Relaxed structures from a DFT study of these cases:
- an O vacancy near the interface of amorphous Al2O3 on bixbyite In2O3(001)
- an O vacancy with added F near the interface of amorphous Al2O3 on bixbyite In2O3(001)

They can include metastable forms and reference structures, such as a clean host or a free molecule. Learned potentials proposed many of the starting structures, and made any amorphous part.

A periodic cell (Al44FIn48O138, net moment 1 μB), relaxed in r2SCAN:
231
Lattice="10.1571 0 0 0 10.1571 0 0 0 26.5713" pbc="T T T"
O 6.486 4.046 0.104
O 1.964 4.516 0.246
O 3.882 9.481 0.329
In 2.674 7.768 0.916
In 0.085 4.982 1.037
In 0.205 9.848 1.026
In 7.882 2.709 1.079
In 7.593 7.772 1.108
In 5.294 0.588 1.222
In 2.707 2.799 1.229
In 5.328 5.444 1.23
O 9.315 1.26 2.07
O 1.198 6.442 2.109
O 6.31 9.118 2.11
O 4.198 4.052 2.244
O 3.995 6.803 2.313
O 8.743 4.156 2.426
O 9.067 8.685 2.425
O 1.716 9.173 2.364
O 3.672 1.347 2.533
O 6.778 6.357 2.485
O 6.515 1.762 2.593
O 1.387 3.641 2.686
In 7.829 0.143 3.304
In 2.65 5.255 3.319
In 9.962 2.696 3.65
In 0.474 7.788 3.596
In 5.503 7.789 3.625
In 4.949 2.684 3.74
In 2.662 0.121 3.937
In 7.78 5.242 3.994
O 9.053 6.879 4.731
O 1.325 1.661 4.781
O 6.459 3.697 4.82
O 1.705 6.394 4.841
O 3.992 8.717 4.751
O 6.77 9.23 4.835
O 8.734 1.298 4.863
O 3.691 4.115 4.958
O 4.126 1.311 5.239
O 9.194 4.078 5.187
O 6.301 6.479 5.189
O 1.239 9.113 5.189
In 2.69 2.575 6.114
In 0.051 5.722 6.143
In 0.125 0.483 6.207
In 7.799 2.721 6.238
In 5.256 4.957 6.186
In 2.662 7.772 6.196
In 7.72 7.821 6.182
In 5.224 9.961 6.212
O 1.678 4.274 6.876
O 6.316 1.375 7.201
O 4.072 6.365 7.245
O 9.171 9.113 7.17
O 8.639 6.414 7.537
O 3.627 9.182 7.541
O 1.712 1.338 7.592
O 0.364 4.132 7.569
O 6.718 4.122 7.572
O 1.285 6.863 7.622
O 6.385 8.752 7.627
O 9.069 1.666 7.667
F 4.017 3.568 7.75
In 7.735 0.131 8.421
In 2.578 5.383 8.529
In 4.87 7.786 8.773
In 9.916 7.793 8.771
In 0.409 2.533 8.928
In 5.67 2.643 8.851
In 2.689 0.15 9.106
In 7.774 5.24 9.092
O 4.043 1.738 9.916
O 9.079 3.627 9.947
O 6.414 6.814 9.858
O 1.33 8.742 9.902
O 6.824 1.233 10.007
O 1.737 4.085 9.966
O 3.636 6.401 10.011
O 8.72 9.196 9.962
O 6.375 4.054 10.328
O 9.196 6.41 10.326
O 4.094 9.154 10.329
O 1.297 1.306 10.426
In 0.141 4.864 11.316
In 5.264 5.603 11.315
In 2.687 7.837 11.343
In 7.729 7.772 11.307
In 5.194 0.512 11.367
In 2.718 2.68 11.362
In 7.778 2.705 11.358
In 0.12 9.954 11.351
O 4.159 4.029 12.194
O 1.234 6.419 12.348
O 6.285 9.113 12.266
O 9.19 1.349 12.41
O 6.811 6.352 12.635
O 6.418 1.796 12.681
O 1.365 3.637 12.748
O 8.766 4.116 12.685
O 4.034 6.871 12.711
O 9.097 8.733 12.678
O 1.682 9.174 12.704
O 3.631 1.291 12.86
In 2.733 5.266 13.389
In 7.682 0.111 13.461
In 0.41 7.708 13.842
In 4.92 2.729 13.898
In 10.003 2.726 13.945
In 5.515 7.741 13.964
In 7.874 5.305 14.187
In 2.565 0.059 14.313
O 3.797 4.238 14.826
O 8.917 6.976 14.914
O 6.978 8.957 14.919
O 4.155 9.03 15.032
O 1.07 1.412 15.105
O 6.716 3.566 15.109
O 8.685 1.116 15.227
O 5.802 1.234 15.235
O 2.118 6.293 15.248
O 6.093 6.138 15.277
O 9.342 4.156 15.369
O 1.107 8.902 15.473
Al 7.257 1.995 15.805
Al 8.006 8.077 15.981
Al 4.779 0.127 16.116
Al 10.137 0.174 16.118
O 3.347 1.161 16.288
Al 6.035 4.736 16.284
Al 3.054 4.933 16.294
O 1.603 3.874 16.442
Al 1.919 2.091 16.746
Al 0.059 4.779 16.747
Al 1.684 7.319 16.678
O 9.14 9.063 16.955
O 4.631 4.088 17.129
O 0.129 6.51 17.226
O 7.474 4.872 17.408
O 7.065 7.596 17.378
O 0.631 1.082 17.551
O 7.31 2.055 17.57
O 2.871 6.136 17.637
O 5.58 9.886 17.606
O 1.475 8.513 18.04
O 9.77 3.938 18.341
Al 8.009 3.464 18.428
Al 7.596 6.314 18.419
Al 9.88 8.125 18.382
O 2.457 2.771 18.485
Al 4.176 3.195 18.567
Al 5.861 8.291 18.595
Al 6.522 0.806 18.726
O 4.15 7.998 19.001
Al 0.763 0.699 19.286
O 5.022 1.811 19.383
Al 1.101 3.581 19.37
Al 3.378 6.227 19.398
O 6.21 6.588 19.412
Al 2.606 8.717 19.37
O 8.907 6.946 19.464
O 6.827 9.401 19.614
O 9.754 9.526 19.63
O 6.933 3.905 19.727
O 4.291 4.565 19.659
O 2.466 0.271 19.772
O 7.729 1.444 20.043
O 0.31 2.185 20.182
O 1.888 4.865 20.277
O 2.109 7.315 20.301
Al 5.947 5.307 20.602
Al 8.245 9.828 20.669
Al 3.94 1.016 20.771
Al 6.494 2.561 20.917
O 4.294 6.26 21.22
Al 8.571 6.779 21.264
Al 3.692 4.247 21.423
O 3.109 2.481 21.509
Al 9.267 2.264 21.566
Al 1.664 6.162 21.643
O 5.543 1.219 21.731
O 7.313 5.671 21.739
O 5.451 3.94 21.789
O 7.904 8.367 21.801
O 3.746 9.494 21.768
O 9.171 0.535 22.022
O 10.055 6.111 22.005
O 7.763 2.945 22.107
Al 3.993 7.721 22.191
O 0.154 3.386 22.508
O 2.509 4.678 22.712
Al 1.837 2.854 22.809
O 1.5 0.971 22.926
O 2.402 7.355 22.858
Al 6.938 4.235 23.081
Al 2.94 10.154 23.194
Al 6.945 8.295 23.336
Al 0.017 0.075 23.392
Al 9.952 4.949 23.403
Al 5.737 1.188 23.474
O 5.221 7.746 23.484
O 0.111 8.567 23.932
O 6.907 10.024 23.967
O 4.115 0.922 24.116
O 6.168 2.733 24.156
O 8.428 4.666 24.168
O 6.119 5.394 24.156
O 7.949 7.369 24.422
Al 1.754 7.711 24.531
O 1.684 3.138 24.59
O 0.854 5.868 24.557
O 2.49 9.361 24.65
O 9.508 1.057 24.77
Al 4.834 6.372 24.874
Al 2.336 4.865 25.125
O 4.117 4.599 25.307
Al 7.483 5.792 25.256
Al 7.934 0.363 25.354
O 3.138 6.822 25.431
Al 9.447 7.77 25.373
Al 0.485 2.255 25.558
Al 5.275 3.283 25.563
Al 3.233 0.483 25.74
O 6.02 6.75 26.27
O 0.875 8.073 26.3
O 8.612 9.153 26.277
O 4.228 2.024 26.422
O 1.602 1.177 26.518
O 6.952 1.186 26.493
O 9.602 3.237 26.526
O 8.79 6.346 26.525

A periodic cell (Al44FIn48O138, charge -1), relaxed in r2SCAN:
231
Lattice="10.1571 0 0 0 10.1571 0 0 0 26.5713" pbc="T T T"
O 6.57 4.026 0.111
O 1.958 4.515 0.18
O 3.881 9.405 0.311
In 2.653 7.716 0.934
In 0.105 4.931 1.039
In 7.889 2.668 1.142
In 7.6 7.718 1.143
In 0.211 9.792 1.071
In 5.272 0.529 1.248
In 2.725 2.796 1.174
In 5.321 5.401 1.201
O 9.317 1.209 2.074
O 1.199 6.405 2.123
O 6.311 9.07 2.118
O 4.213 4.001 2.208
O 3.999 6.756 2.303
O 1.724 9.123 2.388
O 3.648 1.316 2.488
O 8.772 4.121 2.47
O 6.773 6.302 2.497
O 9.073 8.623 2.454
O 6.509 1.708 2.608
O 1.385 3.613 2.622
In 7.827 0.096 3.336
In 2.667 5.201 3.315
In 0.479 7.725 3.646
In 10.025 2.647 3.669
In 4.928 2.656 3.744
In 5.517 7.74 3.668
In 2.673 0.129 3.963
In 7.8 5.212 4.037
O 3.995 8.694 4.737
O 8.799 1.251 4.828
O 1.395 1.689 4.829
O 6.465 3.671 4.796
O 9.104 6.788 4.801
O 6.784 9.165 4.841
O 3.667 4.092 4.902
O 1.718 6.305 4.862
O 4.124 1.293 5.18
O 9.241 4.018 5.227
O 6.326 6.419 5.22
O 1.242 9.081 5.172
In 0.172 0.477 6.213
In 7.837 2.7 6.202
In 5.234 4.875 6.23
In 0.157 5.549 6.236
In 2.662 7.713 6.181
In 7.741 7.773 6.205
In 2.762 2.62 6.289
In 5.19 9.98 6.265
O 6.542 1.313 7.043
O 1.292 4.014 7.21
O 4.107 6.395 7.174
O 9.193 9.097 7.162
O 3.541 9.015 7.549
O 1.659 1.244 7.585
O 9.159 1.739 7.641
O 6.808 4.093 7.553
O 8.717 6.349 7.551
O 1.317 6.773 7.645
O 6.391 8.743 7.624
O 4.036 3.726 7.693
F 4.24 1.172 7.792
In 7.781 0.174 8.367
In 2.687 5.237 8.437
In 5.55 2.649 8.738
In 4.843 7.767 8.727
In 0.51 2.702 8.771
In 9.962 7.785 8.751
In 2.748 0.207 9.073
In 7.754 5.239 9.084
O 6.411 6.834 9.836
O 6.795 1.286 9.914
O 9.123 3.682 9.881
O 1.331 8.772 9.887
O 8.726 9.228 9.924
O 1.706 4.153 10.017
O 3.631 6.387 9.981
O 4.04 1.846 10.148
O 6.362 4.073 10.309
O 9.188 6.451 10.331
O 4.105 9.187 10.308
O 1.275 1.384 10.366
In 5.202 0.563 11.34
In 7.784 2.73 11.258
In 0.143 4.914 11.307
In 5.257 5.624 11.28
In 7.724 7.815 11.257
In 2.689 7.859 11.282
In 0.133 10.016 11.275
In 2.654 2.72 11.414
O 4.139 4.099 12.24
O 6.29 9.163 12.235
O 9.202 1.4 12.375
O 1.244 6.462 12.352
O 6.445 1.84 12.643
O 6.811 6.399 12.613
O 9.098 8.792 12.631
O 8.766 4.142 12.658
O 4.032 6.938 12.692
O 1.686 9.224 12.671
O 1.377 3.708 12.826
O 3.609 1.365 12.95
In 7.7 0.164 13.409
In 2.759 5.338 13.419
In 4.942 2.803 13.842
In 0.404 7.781 13.79
In 9.987 2.765 13.934
In 5.519 7.802 13.922
In 7.896 5.354 14.159
In 2.545 0.103 14.297
O 3.987 4.436 14.881
O 8.944 7.02 14.9
O 6.983 9.02 14.874
O 4.152 9.095 15.036
O 1.061 1.462 15.127
O 6.733 3.622 15.058
O 8.679 1.164 15.203
O 5.783 1.324 15.21
O 6.168 6.237 15.277
O 2.111 6.325 15.264
O 9.363 4.198 15.383
O 1.102 8.948 15.452
Al 7.255 2.052 15.781
Al 7.978 8.104 15.931
Al 4.757 0.228 16.083
Al 10.124 0.218 16.11
Al 5.946 4.769 16.184
Al 3.094 5.011 16.321
O 3.332 1.227 16.357
O 1.652 3.937 16.452
Al 1.705 7.39 16.661
Al 1.893 2.142 16.778
Al 0.09 4.822 16.757
O 9.114 9.089 16.918
O 4.633 4.114 17.188
O 0.178 6.548 17.255
O 7.426 4.906 17.354
O 7.032 7.669 17.354
O 7.333 2.113 17.549
O 5.637 10.006 17.529
O 0.587 1.128 17.562
O 3.032 6.28 17.609
O 1.425 8.592 18.004
Al 9.826 8.136 18.335
Al 7.997 3.542 18.394
O 9.776 4.002 18.37
Al 7.434 6.329 18.369
O 2.398 2.83 18.54
Al 5.854 8.454 18.476
Al 4.127 3.232 18.608
Al 6.529 0.885 18.707
O 4.175 8.245 18.957
O 5.921 6.509 19.226
Al 0.71 0.718 19.293
Al 3.793 6.433 19.308
Al 2.563 8.769 19.314
O 4.992 1.835 19.389
O 8.749 6.97 19.414
Al 1.067 3.602 19.479
O 6.813 9.436 19.576
O 9.713 9.52 19.63
O 6.895 3.933 19.698
O 4.185 4.591 19.722
O 2.406 0.293 19.791
O 7.69 1.46 20.036
O 2.181 7.26 20.123
O 0.249 2.188 20.209
O 1.795 4.728 20.629
Al 5.889 5.292 20.601
Al 8.201 9.87 20.666
Al 3.929 1.011 20.778
Al 6.486 2.577 20.912
O 4.376 6.365 21.198
Al 8.492 6.829 21.227
O 3.085 2.433 21.53
Al 3.613 4.221 21.494
Al 1.55 6.314 21.46
Al 9.298 2.291 21.644
O 5.547 1.217 21.735
O 7.247 5.723 21.677
O 5.43 3.935 21.779
O 7.844 8.406 21.794
O 3.726 9.489 21.764
O 9.988 6.175 21.944
O 9.136 0.551 22.039
O 7.774 2.997 22.079
Al 3.995 7.732 22.227
O 0.205 3.399 22.577
O 2.349 7.313 22.752
O 1.462 0.936 22.933
Al 1.887 2.808 22.918
Al 6.898 4.229 23.082
O 2.786 4.48 23.058
Al 2.914 10.145 23.185
Al 10.14 0.05 23.404
Al 9.933 4.984 23.366
Al 6.921 8.302 23.359
Al 5.711 1.179 23.483
O 5.203 7.765 23.525
O 0.095 8.539 23.924
O 6.886 10.023 23.991
O 4.085 0.905 24.108
O 8.406 4.687 24.122
O 6.098 5.4 24.139
O 6.154 2.73 24.151
O 7.94 7.365 24.418
O 0.869 5.839 24.486
Al 1.737 7.638 24.491
O 2.501 9.289 24.61
O 1.699 3.002 24.684
O 9.478 1.02 24.785
Al 4.842 6.356 24.911
Al 2.417 4.784 25.025
Al 7.476 5.778 25.259
O 3.135 6.761 25.336
Al 7.912 0.337 25.391
Al 9.438 7.755 25.386
O 4.21 4.589 25.534
Al 0.463 2.181 25.611
Al 5.333 3.222 25.631
Al 3.218 0.416 25.74
O 6.045 6.739 26.276
O 0.882 8.024 26.284
O 8.605 9.127 26.303
O 4.238 1.954 26.415
O 1.586 1.081 26.54
O 6.921 1.184 26.501
O 9.585 3.188 26.548
O 8.798 6.32 26.514

A periodic cell (Al44FIn48O138, charge +1), relaxed in r2SCAN:
231
Lattice="10.1571 0 0 0 10.1571 0 0 0 26.5713" pbc="T T T"
O 6.603 4.05 0.067
O 1.964 4.57 0.214
O 3.884 9.437 0.294
In 2.654 7.772 0.843
In 0.052 4.953 0.953
In 7.884 2.677 1.105
In 2.707 2.786 1.145
In 5.291 5.4 1.133
In 7.573 7.718 1.121
In 0.192 9.793 1.053
In 5.277 0.541 1.217
O 9.307 1.213 2.091
O 4.234 3.955 2.095
O 1.07 6.465 2.06
O 6.291 9.078 2.123
O 3.957 6.79 2.219
O 1.708 9.133 2.394
O 3.672 1.303 2.529
O 8.745 4.125 2.462
O 6.728 6.301 2.497
O 9.043 8.633 2.462
O 6.526 1.715 2.606
O 1.361 3.588 2.608
In 2.536 5.316 3.059
In 7.818 0.092 3.31
In 9.966 2.664 3.641
In 5.484 7.736 3.615
In 0.458 7.755 3.641
In 4.965 2.639 3.688
In 2.653 0.129 3.948
In 7.789 5.213 4.014
O 3.815 4.328 4.387
O 4.004 8.712 4.746
O 1.317 1.671 4.817
O 1.725 6.334 4.825
O 9.101 6.786 4.802
O 8.726 1.251 4.864
O 6.423 3.683 4.883
O 6.771 9.194 4.854
O 6.348 6.477 5.213
O 1.256 9.094 5.204
O 4.082 1.379 5.285
O 9.199 4.004 5.257
O 3.522 4.32 5.802
In 0.112 0.449 6.205
In 7.767 2.659 6.23
In 0.169 5.547 6.2
In 2.692 7.734 6.188
In 7.773 7.788 6.199
In 5.22 9.961 6.209
In 2.565 2.541 6.283
In 5.42 5.026 6.351
O 6.309 1.356 7.232
O 9.184 9.09 7.191
O 1.262 4.01 7.289
O 4.131 6.415 7.31
O 3.641 9.186 7.54
O 1.673 1.206 7.624
O 9.1 1.704 7.649
O 6.765 4.073 7.648
O 8.722 6.32 7.558
O 1.324 6.818 7.613
O 6.416 8.738 7.63
F 3.954 3.611 8.083
In 7.76 0.127 8.432
In 2.59 5.323 8.513
In 0.473 2.671 8.82
In 4.882 7.802 8.802
In 9.947 7.763 8.779
In 5.679 2.624 8.915
In 2.691 0.122 9.142
In 7.795 5.241 9.152
O 9.116 3.646 9.913
O 6.43 6.811 9.871
O 1.34 8.724 9.904
O 6.857 1.222 10.018
O 4.051 1.697 9.961
O 1.708 4.12 10.028
O 3.63 6.381 10.018
O 8.742 9.183 9.955
O 4.102 9.137 10.35
O 1.276 1.344 10.376
O 6.402 4.05 10.371
O 9.218 6.419 10.355
In 5.265 5.607 11.33
In 7.746 7.779 11.325
In 0.135 9.978 11.337
In 5.196 0.507 11.399
In 2.696 2.674 11.375
In 7.825 2.7 11.356
In 0.155 4.872 11.359
In 2.69 7.815 11.353
O 4.148 4.032 12.194
O 6.3 9.117 12.266
O 9.215 1.364 12.412
O 1.245 6.429 12.373
O 6.825 6.355 12.642
O 6.435 1.807 12.664
O 8.781 4.12 12.695
O 4.046 6.875 12.724
O 9.116 8.754 12.674
O 1.699 9.196 12.686
O 1.382 3.643 12.791
O 3.634 1.31 12.871
In 2.742 5.273 13.42
In 7.699 0.13 13.459
In 4.94 2.763 13.877
In 0.427 7.733 13.852
In 10.011 2.743 13.979
In 5.518 7.754 13.978
In 7.897 5.322 14.209
In 2.555 0.088 14.316
O 3.879 4.305 14.848
O 8.941 6.993 14.926
O 6.988 8.975 14.903
O 4.162 9.077 15.028
O 1.082 1.445 15.133
O 6.738 3.591 15.09
O 8.695 1.141 15.218
O 5.81 1.278 15.203
O 6.12 6.164 15.292
O 2.123 6.319 15.255
O 9.376 4.183 15.402
O 1.116 8.942 15.46
Al 7.269 2.022 15.801
Al 8.011 8.097 15.967
Al 4.776 0.196 16.092
Al 10.149 0.201 16.133
O 3.35 1.21 16.324
Al 6.025 4.737 16.271
Al 3.105 4.977 16.317
O 1.651 3.922 16.47
Al 1.734 7.354 16.69
Al 1.919 2.133 16.794
Al 0.094 4.802 16.79
O 9.138 9.081 16.943
O 4.645 4.097 17.17
O 0.195 6.532 17.269
O 7.483 4.884 17.389
O 7.054 7.633 17.361
O 5.652 9.978 17.537
O 0.612 1.121 17.573
O 7.338 2.1 17.56
O 3.045 6.253 17.604
O 1.453 8.581 18.004
Al 8.03 3.499 18.44
O 9.8 3.981 18.4
Al 7.478 6.315 18.401
Al 9.858 8.129 18.359
O 2.427 2.818 18.545
Al 5.879 8.423 18.493
Al 4.153 3.228 18.613
Al 6.537 0.867 18.715
O 4.192 8.219 18.959
O 5.959 6.507 19.244
Al 0.731 0.715 19.307
Al 3.792 6.417 19.312
Al 2.588 8.767 19.316
O 5.008 1.826 19.384
O 8.786 6.966 19.436
Al 1.1 3.589 19.497
O 6.836 9.427 19.58
O 9.741 9.515 19.644
O 6.906 3.93 19.708
O 4.205 4.589 19.718
O 2.431 0.291 19.79
O 7.71 1.464 20.026
O 2.19 7.255 20.117
O 0.277 2.181 20.231
O 1.822 4.722 20.646
Al 5.903 5.288 20.607
Al 8.221 9.869 20.668
Al 3.941 1.017 20.774
Al 6.504 2.572 20.916
O 4.379 6.35 21.203
Al 8.504 6.828 21.243
O 3.1 2.435 21.543
Al 3.629 4.229 21.506
Al 1.552 6.314 21.451
O 5.562 1.211 21.727
Al 9.322 2.293 21.661
O 7.258 5.721 21.694
O 5.444 3.931 21.784
O 7.856 8.407 21.799
O 3.734 9.486 21.761
O 9.141 0.553 22.045
O 9.999 6.17 21.954
O 7.793 2.996 22.083
Al 3.998 7.731 22.213
O 0.225 3.398 22.605
O 2.353 7.31 22.744
O 1.466 0.947 22.95
Al 1.911 2.814 22.938
Al 6.908 4.235 23.071
O 2.812 4.478 23.088
Al 2.916 10.146 23.171
Al 6.923 8.302 23.349
Al 10.146 0.047 23.398
Al 9.938 4.986 23.371
Al 5.714 1.18 23.472
O 5.201 7.762 23.521
O 0.094 8.533 23.913
O 6.878 10.018 23.992
O 4.084 0.913 24.097
O 6.161 2.724 24.15
O 8.411 4.686 24.127
O 6.088 5.389 24.142
O 7.933 7.36 24.416
O 0.865 5.849 24.506
Al 1.731 7.646 24.458
O 2.497 9.296 24.604
O 1.72 3.011 24.717
O 9.482 1.004 24.792
Al 4.847 6.39 24.882
Al 2.423 4.802 25.035
Al 7.468 5.764 25.251
O 3.134 6.786 25.332
Al 7.907 0.33 25.378
Al 9.43 7.756 25.367
Al 0.464 2.17 25.593
Al 5.335 3.245 25.607
O 4.213 4.618 25.569
Al 3.222 0.437 25.71
O 6.044 6.767 26.266
O 0.864 8.057 26.28
O 8.592 9.121 26.306
O 4.244 1.962 26.408
O 6.932 1.171 26.512
O 9.59 3.175 26.541
O 8.783 6.323 26.511
O 1.588 1.088 26.552

A periodic cell (Al44FIn48O138, net moment 1 μB), relaxed in r2SCAN:
231
Lattice="10.1571 0 0 0 10.1571 0 0 0 26.5713" pbc="T T T"
O 6.574 4.027 0.11
O 1.967 4.527 0.187
O 3.881 9.417 0.32
In 2.656 7.724 0.92
In 0.103 4.943 1.017
In 7.889 2.674 1.133
In 7.595 7.721 1.13
In 0.211 9.796 1.062
In 5.274 0.538 1.247
In 2.726 2.797 1.171
In 5.314 5.399 1.185
O 9.314 1.212 2.075
O 1.193 6.411 2.115
O 6.31 9.076 2.118
O 4.216 3.999 2.21
O 3.996 6.76 2.295
O 1.721 9.129 2.391
O 3.659 1.319 2.525
O 8.772 4.128 2.465
O 6.766 6.308 2.491
O 9.066 8.629 2.452
O 6.505 1.715 2.616
O 1.389 3.61 2.619
In 7.822 0.099 3.319
In 2.663 5.209 3.281
In 10.013 2.656 3.643
In 0.473 7.731 3.628
In 5.51 7.746 3.647
In 4.921 2.654 3.751
In 2.666 0.128 3.968
In 7.797 5.221 4.021
O 3.998 8.705 4.731
O 8.782 1.258 4.825
O 1.377 1.694 4.812
O 6.457 3.68 4.794
O 1.714 6.298 4.848
O 9.101 6.797 4.796
O 6.772 9.188 4.848
O 3.659 4.112 4.888
O 9.241 4.025 5.222
O 6.319 6.434 5.213
O 1.24 9.077 5.178
O 4.102 1.314 5.27
In 2.67 7.69 6.147
In 0.154 0.48 6.181
In 2.716 2.675 6.242
In 7.834 2.704 6.175
In 5.229 4.887 6.207
In 0.155 5.562 6.219
In 7.737 7.786 6.184
In 5.198 9.985 6.262
O 6.48 1.362 7.066
O 1.288 4.029 7.218
O 4.109 6.391 7.192
O 9.18 9.113 7.159
O 6.843 4.144 7.523
O 8.718 6.367 7.539
O 3.558 9.029 7.493
O 1.672 1.251 7.55
O 9.149 1.741 7.633
O 1.326 6.78 7.641
O 6.39 8.764 7.625
O 4.048 3.682 7.668
In 7.77 0.184 8.369
F 4.335 1.061 8.4
In 2.698 5.227 8.447
In 5.664 2.731 8.693
In 4.847 7.788 8.727
In 9.931 7.772 8.73
In 0.514 2.704 8.758
In 2.574 0.027 8.983
In 7.776 5.268 9.081
O 6.404 6.863 9.836
O 6.812 1.303 9.92
O 9.139 3.673 9.877
O 1.291 8.708 9.902
O 8.726 9.235 9.924
O 1.703 4.137 10.028
O 3.631 6.42 9.978
O 1.351 1.33 10.331
O 6.419 4.117 10.302
O 9.176 6.456 10.331
O 4.031 9.27 10.323
O 4.272 2.287 10.364
In 5.22 0.572 11.324
In 7.793 2.736 11.269
In 0.123 4.922 11.309
In 5.261 5.627 11.273
In 7.717 7.823 11.266
In 2.691 7.86 11.317
In 0.12 10.004 11.292
In 2.547 2.696 11.481
O 4.143 4.062 12.201
O 6.275 9.161 12.229
O 9.217 1.402 12.364
O 1.232 6.465 12.35
O 6.447 1.837 12.646
O 6.801 6.402 12.616
O 9.087 8.79 12.641
O 8.75 4.143 12.663
O 4.032 6.906 12.693
O 1.673 9.222 12.671
O 1.331 3.723 12.842
O 3.589 1.347 12.913
In 7.688 0.16 13.418
In 2.73 5.336 13.418
In 0.393 7.775 13.808
In 4.932 2.776 13.856
In 5.513 7.784 13.939
In 9.955 2.764 13.965
In 7.875 5.35 14.167
In 2.537 0.099 14.308
O 3.877 4.339 14.833
O 8.928 7.015 14.902
O 6.981 9.002 14.874
O 4.148 9.083 15.024
O 1.054 1.466 15.123
O 6.721 3.607 15.076
O 8.672 1.163 15.195
O 5.783 1.296 15.2
O 6.115 6.19 15.273
O 2.122 6.335 15.257
O 9.346 4.207 15.391
O 1.095 8.954 15.447
Al 7.244 2.036 15.788
Al 7.991 8.114 15.944
Al 4.755 0.207 16.085
Al 10.13 0.219 16.116
Al 6.007 4.758 16.247
O 3.325 1.212 16.329
Al 3.09 4.993 16.308
O 1.634 3.937 16.456
Al 1.714 7.37 16.677
Al 1.897 2.146 16.778
Al 0.076 4.817 16.773
O 9.119 9.098 16.926
O 4.631 4.109 17.157
O 0.174 6.547 17.252
O 7.042 7.648 17.347
O 7.46 4.898 17.378
O 7.325 2.109 17.549
O 5.638 9.987 17.528
O 0.594 1.131 17.563
O 3.023 6.259 17.605
O 1.437 8.59 17.997
Al 9.839 8.145 18.345
Al 8.012 3.514 18.424
O 9.783 3.995 18.385
Al 7.468 6.33 18.388
O 2.411 2.832 18.531
Al 5.864 8.43 18.485
Al 4.139 3.235 18.602
Al 6.524 0.875 18.709
O 4.176 8.226 18.95
O 5.952 6.519 19.235
Al 0.719 0.725 19.297
Al 3.771 6.425 19.312
Al 2.572 8.772 19.313
O 4.993 1.831 19.377
O 8.775 6.979 19.425
Al 1.084 3.603 19.485
O 6.822 9.432 19.573
O 9.725 9.527 19.63
O 6.895 3.934 19.7
O 4.198 4.596 19.709
O 2.417 0.297 19.784
O 7.694 1.467 20.022
O 2.176 7.264 20.119
O 0.262 2.192 20.215
O 1.814 4.735 20.628
Al 5.897 5.299 20.602
Al 8.21 9.876 20.666
Al 3.934 1.017 20.776
Al 6.495 2.581 20.915
O 4.373 6.364 21.193
Al 8.502 6.835 21.238
O 3.092 2.439 21.527
Al 3.623 4.228 21.495
Al 1.555 6.319 21.464
O 5.554 1.221 21.73
Al 9.315 2.297 21.656
O 7.256 5.727 21.681
O 5.437 3.94 21.778
O 7.852 8.413 21.794
O 3.731 9.492 21.761
O 9.997 6.175 21.95
O 9.142 0.557 22.038
O 7.786 3 22.078
Al 4.002 7.735 22.224
O 0.22 3.405 22.585
O 2.357 7.317 22.751
O 1.469 0.941 22.934
Al 1.902 2.812 22.924
Al 6.907 4.234 23.08
O 2.8 4.482 23.065
Al 2.92 10.147 23.184
Al 10.147 0.053 23.402
Al 9.942 4.988 23.372
Al 6.926 8.309 23.357
Al 5.715 1.183 23.479
O 5.209 7.767 23.522
O 0.103 8.542 23.922
O 6.889 10.028 23.99
O 4.09 0.912 24.108
O 8.413 4.69 24.123
O 6.102 5.401 24.14
O 6.16 2.732 24.15
O 7.945 7.37 24.415
O 0.877 5.844 24.492
Al 1.744 7.643 24.487
O 2.507 9.293 24.612
O 1.711 3.005 24.692
O 9.484 1.021 24.786
Al 4.85 6.367 24.906
Al 2.426 4.789 25.028
Al 7.482 5.784 25.253
O 3.143 6.771 25.34
Al 7.915 0.342 25.388
Al 9.443 7.761 25.381
O 4.218 4.598 25.546
Al 0.468 2.183 25.608
Al 5.338 3.227 25.627
Al 3.222 0.421 25.738
O 6.052 6.747 26.274
O 0.883 8.034 26.286
O 8.607 9.131 26.302
O 4.242 1.959 26.423
O 1.591 1.087 26.548
O 6.925 1.183 26.506
O 9.591 3.189 26.549
O 8.802 6.325 26.511
